Relaxed structures from a DFT study of one CO molecule in densified amorphous SiO2

They can include metastable forms, forms that only their symmetry keeps from distorting, and reference structures, such as a clean host or a free molecule. Many lattices were held, and may come from another functional. Learned potentials proposed many of the starting structures, and made any amorphous part.

A cell of the film with one added CO (1 C, 81 O and 40 Si atoms), relaxed in r2SCAN+rVV10:
122
Lattice="11.6575 -0.2439 0.1905 -0.2482 11.7845 -0.1265 0.1936 -0.1264 11.6049" pbc="T T T"
Si 1.608 10.876 0.022
O 1.337 5.81 0.117
O 7.293 7.94 0.234
Si 7.056 6.327 0.303
Si 10.629 9.077 0.312
O 5.07 9.431 0.307
O 4.68 2.913 0.4
O 2.448 9.723 0.736
O 5.675 0.585 0.855
O 8.169 5.353 0.926
O 3.548 7.45 0.862
Si 9.717 4.984 1.01
Si 4.255 6.024 0.975
O 11.435 7.844 0.996
O 1.8 0.349 1.148
Si 3.795 8.997 1.184
O 10.06 3.427 1.321
O 5.817 6.138 1.351
O 9.628 9.668 1.446
Si 5.243 1.971 1.579
Si 1.632 5.42 1.667
O 0.962 3.982 1.94
O 3.226 5.214 1.944
O 10.227 5.895 2.25
O 11.491 1.388 2.354
O 6.503 2.636 2.369
Si 11.226 2.967 2.36
Si 11.261 7.119 2.438
Si 0.922 0.491 2.488
O 1.002 6.605 2.594
O 4.092 1.76 2.68
O -0.14 10.938 2.743
O 4.013 9.224 2.776
Si 10.184 9.782 2.984
O 10.682 8.278 3.429
O 1.953 0.764 3.7
Si 6.62 3.301 3.849
O 10.694 3.355 3.816
O 5.687 4.611 3.869
O 9.027 10.382 3.93
Si 3.393 1.386 4.085
O 4.67 7.05 4.082
O 8.149 3.665 4.228
Si 3.81 8.42 4.161
O 9.14 1.229 4.332
O 2.242 8.035 4.381
Si 9.446 2.791 4.645
O 6.746 11.576 4.716
Si 8.62 -0.192 4.916
O 4.374 0.379 4.918
Si 5.056 5.699 4.879
O 6.131 2.286 5.014
O 3.14 2.65 5.039
O 4.336 9.342 5.393
Si 5.856 0.765 5.485
O 3.677 5.102 5.503
O 11.464 11.21 5.606
O 1.014 4.033 5.655
O 11.474 6.877 5.653
Si 1.287 7.786 5.658
C 0.539 0.66 5.817
Si 2.633 3.908 5.893
O 6.239 6.095 5.923
O 8.943 6.086 6.111
O 9.98 2.962 6.152
O 1.125 9.246 6.326
O 8.827 11.47 6.321
O 2.059 6.849 6.745
Si 11.361 3.53 6.806
Si 10.408 6.333 6.77
Si 7.513 6.103 6.908
Si 4.914 9.246 6.898
O 6.519 9.426 6.944
O 5.961 0.723 7.108
O 10.968 4.97 7.415
O 2.748 3.723 7.494
O 4.504 7.772 7.466
O 1.797 11.225 7.806
O 7.346 4.815 7.869
O 7.645 7.382 7.877
Si 1.371 9.685 7.856
O 4.409 10.447 7.862
Si 9.075 11.452 7.9
O 11.677 2.486 7.972
Si 3.042 7.274 7.974
O 10.255 7.341 8.031
Si 7.377 8.918 8.232
O 10.868 -0.008 8.415
Si 5.212 0.134 8.421
O 8.611 9.968 8.412
O 2.412 8.649 8.577
O 8.515 0.91 8.71
O 3.912 1.056 8.74
O 0.011 9.547 8.687
Si 2.539 4.431 8.921
O 3.184 5.947 8.876
Si 11.492 1.35 9.083
Si 2.516 0.373 9.166
Si 10.971 7.936 9.338
Si 7.213 4.38 9.407
O 1.011 4.609 9.429
O 1.291 1.348 9.535
O 5.867 3.499 9.645
O 6.518 8.871 9.605
O 8.482 3.436 9.732
O 0.421 7.124 9.69
O 6.093 0.059 9.782
Si 8.852 1.889 9.979
O 3.243 3.422 9.969
O 10.451 1.813 10.241
O 2.576 11.199 10.3
O 7.125 5.681 10.373
Si 0.484 5.718 10.485
O 10.042 8.383 10.604
Si 4.646 3.677 10.694
O 4.515 5.22 11.132
Si 6.87 0.141 11.22
O 7.962 1.337 11.207
O 10.642 5.196 11.21
Si 6.699 9.087 11.201
O 0.284 10.284 11.31
O 7.416 10.533 11.375

A cell of the film with one added CO (1 C, 81 O and 40 Si atoms), relaxed in r2SCAN+rVV10:
122
Lattice="11.6575 -0.2439 0.1905 -0.2482 11.7845 -0.1265 0.1936 -0.1264 11.6049" pbc="T T T"
Si 1.522 10.944 0.119
O 1.226 5.838 0.161
O 7.207 7.956 0.225
Si 6.954 6.345 0.31
O 4.439 2.883 0.43
Si 10.556 9.159 0.387
O 5.003 9.448 0.383
O 2.366 9.69 0.617
O 5.605 0.641 0.896
O 8.065 5.356 0.919
O 3.465 7.468 0.931
Si 9.619 5.014 1.019
Si 4.161 6.04 1.034
O 11.366 7.925 1.067
Si 3.688 9.025 1.202
O 9.994 3.456 1.304
O 1.77 0.248 1.424
O 5.732 6.161 1.381
O 9.571 9.758 1.529
Si 5.069 1.99 1.62
Si 1.529 5.445 1.712
O 0.877 3.995 1.968
O 3.122 5.239 2
O 10.119 5.938 2.252
O 11.417 1.395 2.374
O 6.3 2.735 2.383
Si 11.14 2.976 2.36
Si 11.155 7.154 2.481
O 0.887 6.622 2.644
Si 0.812 0.518 2.687
O 3.942 1.717 2.739
O 3.793 9.316 2.796
O 6.735 8.786 3.147
Si 10.077 9.82 3.084
O 11.387 10.755 3.199
C 7.315 7.839 3.387
O 10.562 8.3 3.484
O 10.576 3.381 3.797
O 1.77 0.892 3.935
Si 6.479 3.384 3.862
O 5.548 4.694 3.92
O 8.884 10.416 3.982
O 4.486 7.13 4.074
Si 3.269 1.449 4.187
O 8.025 3.736 4.181
Si 3.632 8.505 4.185
O 9.001 1.289 4.337
O 2.064 8.135 4.434
Si 9.31 2.857 4.623
O 6.889 -0.144 4.942
Si 4.918 5.807 4.9
Si 8.515 -0.131 4.952
O 4.263 0.462 5.027
O 6.04 2.358 5.037
O 3.105 2.776 5.077
O 4.202 9.404 5.416
Si 5.757 0.854 5.556
O 0.909 4.11 5.606
O 3.543 5.237 5.55
Si 1.124 7.911 5.727
O 11.312 6.992 5.751
Si 2.522 4.018 5.904
O 6.111 6.24 5.918
O 9.844 3.071 6.126
O 8.813 6.108 6.201
O 8.839 11.522 6.316
O 0.974 9.386 6.373
Si 11.256 3.589 6.757
O 1.905 6.974 6.806
Si 7.355 6.17 6.942
Si 10.276 6.376 6.858
Si 4.786 9.329 6.921
O 6.396 9.49 6.969
O 5.873 0.842 7.178
O 10.889 5.003 7.437
O 2.605 3.837 7.505
O 4.368 7.865 7.511
O 11.626 2.456 7.824
O 7.087 4.876 7.874
O 7.508 7.44 7.917
Si 1.23 9.791 7.915
O 4.298 10.547 7.871
O 1.675 11.321 7.921
Si 9.014 11.482 7.903
Si 2.904 7.38 8.028
O 10.114 7.336 8.156
Si 7.257 8.982 8.255
O 10.801 0.024 8.428
O 8.517 10.006 8.405
Si 5.109 0.221 8.468
O 2.287 8.762 8.628
O 8.421 0.928 8.693
O 3.814 1.147 8.792
Si 2.408 4.524 8.94
O 3.047 6.044 8.922
O 11.525 9.356 8.922
Si 11.404 1.42 9.029
Si 2.408 0.502 9.246
Si 7.038 4.408 9.411
O 0.875 4.678 9.442
Si 10.86 7.987 9.419
O 1.181 1.494 9.549
O 6.412 8.951 9.638
O 5.728 3.497 9.715
O 8.328 3.474 9.663
O 5.99 0.112 9.827
O 0.341 7.205 9.766
Si 8.741 1.944 9.935
O 3.099 3.498 9.974
O 10.348 1.942 10.147
O 6.985 5.702 10.385
O 2.459 11.427 10.446
Si 0.38 5.777 10.524
Si 4.489 3.689 10.739
O 9.954 8.455 10.695
O 7.896 1.382 11.194
O 4.401 5.228 11.195
O 10.529 5.262 11.222
Si 6.613 9.13 11.236
Si 6.79 0.196 11.253
O 0.19 10.389 11.382
O 7.325 10.58 11.415

A cell of the film with one added CO (1 C, 81 O and 40 Si atoms), relaxed in r2SCAN+rVV10:
122
Lattice="11.7493 -0.0662 -0.1625 -0.0661 11.8733 -0.0341 -0.1629 -0.0379 11.2884" pbc="T T T"
O 8.029 5.25 -0.069
O 4.779 9.505 -0.001
O 3.228 7.371 0.064
Si 2.031 6.296 0.227
O 0.639 7.143 0.315
O 2.3 9.874 0.38
Si 9.542 4.984 0.494
Si 10.359 10.561 0.648
O 0.101 11.169 0.558
O 6.786 7.42 0.663
Si 3.479 8.829 0.689
O 10.426 8.94 0.787
O 6.199 1.784 0.963
O 2.162 1.253 1.112
Si 11.179 7.546 1.14
O 10.124 6.325 1.178
O 6.313 11.109 1.294
O 2.21 5.323 1.512
O 9.371 3.804 1.558
O 9.902 11.418 1.955
Si 6.019 0.611 2.121
Si 6.848 7.505 2.269
O 3.525 8.534 2.303
O 11.681 1.611 2.421
Si 1.542 1.626 2.545
O 4.475 4.311 2.47
O 4.505 0.855 2.652
Si 2.871 4.507 2.748
O 0.111 7.884 2.736
O 6 8.816 2.728
O 8.363 7.787 2.771
O 6.283 6.143 2.932
Si 10.411 0.763 2.984
O 2.148 3.07 2.962
Si 8.796 3.378 2.999
O 9.156 1.796 3.133
O 7.181 3.668 3.061
Si 5.861 4.617 3.285
O 2.046 0.374 3.448
O 6.806 0.374 3.535
Si 4.553 9.014 3.46
Si 3.612 0.159 3.811
O 4.032 10.496 3.844
O 8.374 10.184 3.933
O 9.631 4.25 4.097
O 2.557 5.382 4.086
Si 8.648 8.605 4.144
Si -0.03 8.213 4.294
O 10.884 0.214 4.449
O 10.177 8.364 4.574
Si 7.322 11.212 4.61
O 0.9 9.49 4.705
O 5.357 4.409 4.807
O 4.833 8.215 4.863
O 0.549 6.949 5.092
O 7.559 8.06 5.231
O 3.681 0.911 5.252
O 0.421 4.42 5.291
Si 1.477 5.641 5.261
Si 10.611 4.015 5.374
O 6.251 10.303 5.46
O 8.14 0.204 5.744
O 10.551 2.46 5.712
Si 6.144 8.695 5.747
Si 11.218 1.009 5.837
O 7.518 4.511 6.163
Si 1.509 9.617 6.207
O 1.064 1.278 6.269
Si 5.907 4.379 6.308
Si 2.589 0.714 6.452
O 2.602 8.459 6.493
O 2.269 10.994 6.501
O 10.051 4.861 6.64
O 2.27 5.868 6.659
O 10.362 0.341 7.062
O 5.337 3.091 7.115
O 5.477 5.695 7.105
Si 8.736 0.541 7.181
Si 8.572 5.095 7.238
O 0.249 9.396 7.211
O 5.977 8.256 7.295
O 8.14 2.027 7.446
Si 2.565 7.206 7.526
O 8.411 6.67 7.581
O 3.341 1.376 7.727
Si 5.445 6.94 8.101
Si 4.202 2.681 8.209
O 4.497 10.429 8.235
O 3.133 3.916 8.287
O 3.891 7.158 8.42
O 8.747 9.241 8.391
O 8.076 11.621 8.427
O 8.236 4.318 8.635
O 1.422 7.498 8.618
O 10.677 7.535 8.555
Si 9.093 7.69 8.633
Si 0.213 8.548 8.594
C 3.519 10.108 8.716
Si 8.323 2.716 8.889
O 0.418 3.695 8.951
O 9.845 2.351 9.249
Si 1.969 3.951 9.406
Si 8.276 10.389 9.436
O 6.193 6.604 9.491
O 4.919 2.476 9.656
O 0.298 9.615 9.784
Si 11.051 3.165 9.895
O 1.621 0.108 10.1
O 7.392 2.142 10.07
O 8.598 7.383 10.136
O 1.968 5.321 10.219
O 6.931 9.893 10.199
O 5.499 0.091 10.334
O 2.392 2.68 10.321
Si 5.942 1.639 10.6
O 9.284 10.815 10.629
O 10.457 4.457 10.671
Si 7.276 6.631 10.685
Si 1.043 10.612 10.793
Si 1.485 1.507 10.926
O -0.001 2.144 11.028
Si 5.769 10.574 11.088

A cell of the film with one added CO (1 C, 81 O and 40 Si atoms), relaxed in r2SCAN+rVV10:
122
Lattice="11.7493 -0.0662 -0.1625 -0.0661 11.8733 -0.0341 -0.1629 -0.0379 11.2884" pbc="T T T"
O 8.04 5.26 -0.064
O 4.775 9.473 -0.077
O 3.237 7.343 0.06
Si 2.023 6.292 0.24
O 0.646 7.163 0.324
O 2.313 9.855 0.342
Si 9.556 4.992 0.494
O 0.114 11.161 0.583
O 6.769 7.421 0.656
Si 3.493 8.811 0.654
Si 10.362 10.565 0.657
O 10.419 8.944 0.793
O 6.185 1.765 0.957
O 2.17 1.263 1.11
O 10.148 6.325 1.187
Si 11.188 7.558 1.15
O 6.258 11.083 1.274
O 2.199 5.326 1.532
O 9.381 3.811 1.556
O 9.892 11.435 1.948
Si 6.008 0.589 2.112
Si 6.851 7.506 2.26
O 3.548 8.539 2.271
O 11.685 1.617 2.414
Si 1.548 1.627 2.544
O 4.476 4.315 2.467
O 4.511 0.845 2.686
O 8.375 7.782 2.743
O 0.132 7.922 2.736
O 6.014 8.821 2.731
Si 2.873 4.506 2.76
O 6.283 6.149 2.928
Si 10.409 0.779 2.974
O 2.155 3.067 2.973
Si 8.8 3.396 2.998
O 9.159 1.815 3.132
O 7.185 3.679 3.056
Si 5.862 4.623 3.282
O 2.044 0.37 3.445
Si 4.557 9.005 3.449
O 6.835 0.343 3.502
Si 3.603 0.14 3.827
O 8.411 10.164 3.926
O 4.013 10.473 3.857
O 9.634 4.277 4.093
O 2.573 5.373 4.106
Si 8.668 8.581 4.125
Si -0.008 8.233 4.298
O 10.871 0.219 4.436
O 10.191 8.34 4.568
Si 7.343 11.187 4.584
O 0.9 9.52 4.731
O 5.359 4.414 4.803
O 4.833 8.179 4.842
O 0.582 6.968 5.08
O 7.574 8.017 5.198
O 3.66 0.865 5.282
O 0.422 4.444 5.312
Si 1.493 5.655 5.277
Si 10.61 4.033 5.372
O 6.268 10.254 5.4
O 8.126 0.179 5.741
O 10.534 2.474 5.688
Si 6.158 8.649 5.71
Si 11.202 1.025 5.816
O 1.045 1.307 6.232
O 7.511 4.523 6.169
Si 1.495 9.634 6.243
Si 5.899 4.388 6.308
Si 2.549 0.725 6.473
O 2.609 8.495 6.512
O 10.046 4.864 6.647
O 2.209 11.018 6.607
O 2.278 5.901 6.675
O 10.359 0.353 7.044
O 5.322 3.102 7.11
O 5.459 5.7 7.104
Si 8.732 0.54 7.169
Si 8.568 5.095 7.247
O 0.217 9.36 7.213
O 6.01 8.242 7.267
O 8.135 2.024 7.437
Si 2.584 7.241 7.54
O 8.419 6.67 7.598
O 3.274 1.442 7.732
C 5.234 11.428 7.668
O 4.623 10.517 7.976
Si 5.454 6.95 8.096
Si 4.188 2.709 8.21
O 3.14 3.961 8.308
O 3.91 7.197 8.43
O 8.781 9.239 8.399
O 8.112 11.621 8.43
O 8.228 4.31 8.638
O 1.45 7.53 8.647
O 10.69 7.506 8.595
Si 0.208 8.538 8.61
Si 9.106 7.684 8.651
Si 8.314 2.706 8.884
O 0.412 3.683 8.94
O 9.836 2.346 9.253
Si 1.958 3.957 9.406
Si 8.302 10.39 9.438
O 6.208 6.601 9.48
O 4.911 2.478 9.651
O 0.291 9.634 9.777
Si 11.048 3.159 9.889
O 1.628 0.101 10.104
O 7.381 2.127 10.063
O 1.924 5.313 10.236
O 8.597 7.398 10.152
O 6.941 9.91 10.182
O 5.473 0.088 10.323
O 2.39 2.681 10.311
Si 5.929 1.633 10.592
O 9.3 10.821 10.633
O 10.463 4.457 10.666
Si 7.276 6.634 10.686
Si 1.04 10.613 10.8
Si 1.49 1.507 10.921
O -0.001 2.135 11.019
Si 5.748 10.561 11.055

A cell of the film with one added CO (1 C, 81 O and 40 Si atoms), relaxed in r2SCAN+rVV10:
122
Lattice="11.7493 -0.0662 -0.1625 -0.0661 11.8733 -0.0341 -0.1629 -0.0379 11.2884" pbc="T T T"
O 8.136 5.336 -0.129
O 3.189 7.3 0.023
Si 1.964 6.268 0.24
O 5.626 4.659 0.262
O 0.627 7.188 0.396
O 2.357 9.847 0.379
Si 9.584 4.992 0.524
Si 3.516 8.755 0.613
Si 10.345 10.559 0.634
O 0.121 11.121 0.626
O 6.958 7.516 0.695
O 10.375 8.945 0.84
O 6.133 1.691 0.866
O 2.155 1.294 1.139
Si 11.163 7.575 1.218
O 6.159 11.025 1.196
O 10.162 6.311 1.255
O 2.199 5.287 1.514
O 9.305 3.827 1.582
O 9.835 11.461 1.89
Si 5.95 0.538 2.034
O 3.646 8.465 2.22
Si 6.921 7.522 2.302
O 11.643 1.62 2.414
O 4.464 0.822 2.612
Si 1.505 1.636 2.566
O 4.423 4.288 2.58
Si 2.821 4.509 2.799
O 0.083 7.949 2.814
O 6.081 8.84 2.758
O 6.268 6.156 2.867
O 8.415 7.739 2.898
Si 10.363 0.771 2.952
O 2.09 3.077 3.026
Si 8.754 3.388 3.029
O 9.117 1.805 3.138
O 7.139 3.678 3.115
Si 5.834 4.657 3.317
O 6.796 0.317 3.414
O 2.006 0.36 3.441
Si 4.595 8.998 3.42
Si 3.578 0.123 3.769
O 3.986 10.454 3.777
O 8.386 10.193 3.945
O 9.615 4.231 4.131
O 2.504 5.429 4.104
Si 8.672 8.628 4.232
O 10.84 0.17 4.395
Si -0.013 8.271 4.378
Si 7.3 11.227 4.554
O 10.204 8.447 4.688
O 4.85 8.215 4.84
O 0.976 9.514 4.767
O 5.351 4.569 4.854
O 3.683 0.874 5.207
O 0.537 6.988 5.169
O 0.409 4.446 5.319
Si 1.456 5.672 5.31
O 7.565 8.121 5.32
Si 10.614 3.983 5.392
O 6.21 10.346 5.408
O 8.077 0.262 5.685
O 10.616 2.417 5.677
Si 11.214 0.936 5.788
Si 6.118 8.75 5.754
O 1.064 1.109 6.223
O 7.532 4.511 6.168
Si 5.921 4.464 6.34
Si 1.63 9.612 6.256
Si 2.623 0.66 6.432
O 2.679 8.417 6.522
O 2.463 10.937 6.59
O 10.056 4.79 6.684
O 2.267 5.865 6.705
O 10.327 0.292 7.003
Si 8.71 0.541 7.124
O 5.299 3.183 7.118
O 5.593 5.783 7.174
Si 8.58 5.073 7.26
O 5.909 8.384 7.318
O 0.36 9.459 7.258
O 8.168 2.04 7.412
O 8.451 6.654 7.595
Si 2.614 7.19 7.577
O 3.322 1.416 7.67
Si 5.489 7.041 8.149
Si 4.152 2.717 8.173
O 3.065 3.93 8.296
O 8.79 9.252 8.316
O 8.059 11.615 8.372
O 3.928 7.126 8.487
O 10.742 7.548 8.458
O 8.208 4.299 8.649
Si 9.164 7.711 8.586
Si 0.271 8.573 8.608
O 1.492 7.544 8.673
Si 8.292 2.694 8.877
O 0.364 3.602 8.934
O 9.788 2.321 9.314
Si 1.895 3.939 9.409
Si 8.311 10.386 9.378
O 6.299 6.785 9.518
O 4.854 2.412 9.604
O 0.307 9.603 9.834
Si 11.026 3.111 9.92
O 7.321 2.083 10
O 8.738 7.467 10.124
O 6.976 9.877 10.149
O 5.449 0.002 10.191
O 1.65 0.077 10.15
O 1.744 5.303 10.223
O 2.359 2.688 10.335
Si 5.881 1.547 10.506
O 9.34 10.798 10.562
O 10.509 4.416 10.734
Si 7.409 6.744 10.691
C 4.619 4.818 10.816
Si 1.061 10.59 10.849
Si 1.484 1.493 10.943
O -0.027 2.067 11.027
Si 5.726 10.495 10.962
O 4.619 9.331 11.092

A cell of the film with one added CO (1 C, 81 O and 40 Si atoms), relaxed in r2SCAN+rVV10:
122
Lattice="11.7493 -0.0662 -0.1625 -0.0661 11.8733 -0.0341 -0.1629 -0.0379 11.2884" pbc="T T T"
O 7.978 5.271 -0.038
O 3.208 7.386 0.035
O 3.895 0.552 0.159
O 2.388 9.921 0.169
Si 2.012 6.344 0.336
O 0.61 7.189 0.405
C 3.909 1.644 0.515
Si 9.502 4.992 0.488
Si 3.55 8.875 0.528
O 6.873 7.495 0.674
Si 10.321 10.527 0.77
O 0.129 10.968 0.786
O 6.476 1.662 0.91
O 10.26 8.902 0.881
O 1.622 1.386 1.005
O 10.121 6.284 1.236
Si 11.117 7.553 1.222
O 6.152 11.025 1.229
O 9.37 3.776 1.524
O 2.194 5.515 1.713
O 9.866 11.46 2.026
Si 6.155 0.545 2.095
O 3.649 8.683 2.151
Si 6.899 7.518 2.285
O 4.467 4.338 2.446
Si 1.441 1.711 2.543
O 11.611 1.702 2.652
O 4.736 0.993 2.778
Si 2.887 4.55 2.81
O 0.037 7.967 2.812
O 6.103 8.856 2.758
O 2.14 3.117 2.9
O 6.242 6.178 2.899
O 8.408 7.685 2.857
Si 8.791 3.408 2.986
O 7.181 3.722 3.043
Si 10.346 0.787 3.091
O 9.097 1.826 3.195
O 2.167 0.457 3.271
Si 5.848 4.65 3.263
O 7.007 0.206 3.434
Si 4.612 9.103 3.383
Si 3.69 0.256 3.781
O 4.088 10.583 3.775
O 8.495 10.062 4.03
O 9.658 4.274 4.068
O 2.638 5.294 4.236
Si 8.673 8.474 4.25
Si -0.023 8.21 4.394
O 10.818 0.187 4.536
Si 7.417 11.116 4.606
O 10.183 8.204 4.746
O 5.309 4.439 4.776
O 4.779 8.271 4.795
O 0.873 9.508 4.839
O 0.666 6.955 5.1
O 3.636 0.929 5.255
O 0.415 4.439 5.345
Si 1.516 5.619 5.349
O 7.487 7.986 5.261
Si 10.599 4.035 5.374
O 6.267 10.284 5.417
O 10.556 2.48 5.717
Si 6.082 8.691 5.723
O 8.176 0.128 5.758
Si 11.2 1.021 5.892
O 7.487 4.613 6.016
O 1.058 1.227 6.304
Si 5.883 4.457 6.266
Si 1.551 9.628 6.32
Si 2.605 0.711 6.501
O 9.991 4.901 6.609
O 2.617 8.442 6.588
O 2.357 10.984 6.624
O 2.245 5.848 6.782
O 10.34 0.401 7.132
O 5.344 3.181 7.109
Si 8.496 5.195 7.133
O 5.499 5.79 7.063
Si 8.704 0.528 7.204
O 5.876 8.347 7.293
O 7.956 1.965 7.396
O 0.309 9.424 7.351
O 8.381 6.762 7.52
Si 2.573 7.197 7.624
O 3.371 1.45 7.728
Si 5.444 6.998 8.114
Si 4.274 2.713 8.246
O 3.261 3.983 8.464
O 7.991 4.418 8.486
O 3.901 7.128 8.505
O 10.716 7.396 8.463
O 8.939 9.254 8.452
O 8.132 11.597 8.473
Si 9.15 7.669 8.614
O 9.865 2.733 8.726
Si 8.268 2.839 8.71
Si 0.199 8.488 8.668
O 1.464 7.507 8.751
O 0.448 3.966 8.862
Si 1.977 3.982 9.442
O 6.229 6.687 9.487
Si 8.4 10.381 9.487
O 5.079 2.402 9.636
Si 10.969 3.396 9.647
O 0.119 9.481 9.924
O 1.229 0.046 10.046
O 7.6 2.243 10.049
O 5.905 0.037 10.148
O 2.153 2.519 10.121
O 8.673 7.315 10.11
O 7.098 9.765 10.245
Si 6.195 1.593 10.531
O 1.975 5.206 10.462
O 11.412 2.147 10.573
O 10.345 4.568 10.563
Si 7.303 6.671 10.685
O 9.362 10.881 10.696
Si 1.095 1.494 10.763
Si 0.916 10.538 10.836
O 4.664 9.43 11.007
Si 5.858 10.516 10.969

A cell of the film with one added CO (1 C, 81 O and 40 Si atoms), relaxed in r2SCAN+rVV10:
122
Lattice="11.7493 -0.0662 -0.1625 -0.0661 11.8733 -0.0341 -0.1629 -0.0379 11.2884" pbc="T T T"
O 8.064 5.262 -0.086
O 3.137 7.267 0.024
C 5.251 5.215 0.147
Si 1.921 6.228 0.262
O 0.579 7.137 0.415
O 2.36 9.822 0.401
Si 9.541 4.94 0.527
Si 3.504 8.71 0.62
Si 10.318 10.511 0.642
O 0.103 11.051 0.649
O 7.019 7.539 0.717
O 10.323 8.896 0.84
O 6.107 1.642 0.864
O 2.125 1.23 1.13
Si 11.109 7.528 1.231
O 6.13 10.973 1.201
O 10.111 6.261 1.262
O 2.168 5.267 1.548
O 9.305 3.762 1.582
O 9.813 11.422 1.893
Si 5.93 0.489 2.034
O 3.658 8.405 2.221
Si 6.942 7.504 2.321
O 11.632 1.58 2.426
O 4.435 4.28 2.548
O 4.448 0.779 2.621
Si 1.495 1.587 2.562
Si 2.824 4.466 2.798
O 0.024 7.918 2.827
O 6.088 8.813 2.783
O 6.286 6.137 2.885
O 8.428 7.705 2.94
Si 10.349 0.728 2.957
O 2.109 3.023 3.006
Si 8.748 3.343 3.031
O 7.133 3.647 3.107
O 9.102 1.76 3.15
Si 5.839 4.637 3.315
O 1.991 0.313 3.441
O 6.784 0.265 3.41
Si 4.594 8.953 3.427
Si 3.561 0.073 3.773
O 3.968 10.403 3.775
O 8.386 10.153 3.976
O 9.608 4.19 4.13
O 2.516 5.357 4.123
Si 8.67 8.59 4.277
O 10.822 0.119 4.397
Si -0.031 8.222 4.398
Si 7.284 11.185 4.559
O 10.198 8.4 4.746
O 5.34 4.534 4.846
O 4.838 8.171 4.849
O 0.964 9.459 4.79
O 3.664 0.815 5.215
O 0.538 6.929 5.157
O 0.399 4.39 5.322
Si 1.452 5.612 5.313
Si 10.601 3.934 5.394
O 7.551 8.087 5.353
O 6.19 10.308 5.413
O 8.051 0.231 5.687
O 10.593 2.368 5.677
Si 11.191 0.887 5.79
Si 6.099 8.713 5.769
O 1.04 1.059 6.221
O 7.518 4.454 6.167
Si 5.905 4.426 6.335
Si 1.617 9.56 6.28
Si 2.598 0.614 6.437
O 2.67 8.367 6.548
O 2.44 10.892 6.613
O 10.041 4.738 6.687
O 2.257 5.809 6.708
O 10.303 0.245 7.005
Si 8.686 0.492 7.128
O 5.268 3.151 7.107
O 5.598 5.751 7.169
Si 8.562 5.02 7.261
O 5.876 8.353 7.333
O 0.351 9.398 7.286
O 8.135 1.986 7.425
O 8.434 6.601 7.59
Si 2.601 7.128 7.589
O 3.284 1.395 7.665
Si 4.135 2.68 8.175
Si 5.476 6.999 8.156
O 3.067 3.909 8.332
O 8.784 9.181 8.348
O 8.039 11.547 8.366
O 3.913 7.051 8.501
O 10.729 7.476 8.47
Si 9.15 7.635 8.603
Si 0.257 8.501 8.628
O 8.188 4.251 8.653
O 1.475 7.466 8.685
Si 8.274 2.645 8.885
O 0.345 3.572 8.939
O 9.776 2.275 9.301
Si 1.877 3.885 9.424
Si 8.3 10.332 9.386
O 6.281 6.755 9.531
O 4.856 2.339 9.581
Si 11 3.077 9.919
O 0.301 9.516 9.867
O 7.317 2.031 10.019
O 1.596 0.015 10.146
O 8.73 7.351 10.131
O 5.444 -0.059 10.191
O 6.972 9.82 10.163
O 2.332 2.604 10.308
O 1.731 5.237 10.263
Si 5.869 1.49 10.503
O 9.329 10.766 10.563
O 10.46 4.381 10.721
Si 7.375 6.686 10.72
Si 1.445 1.433 10.937
O 4.316 4.549 10.892
Si 1.041 10.528 10.867
O -0.054 2.038 11.035
Si 5.715 10.436 10.966
O 4.611 9.266 11.088
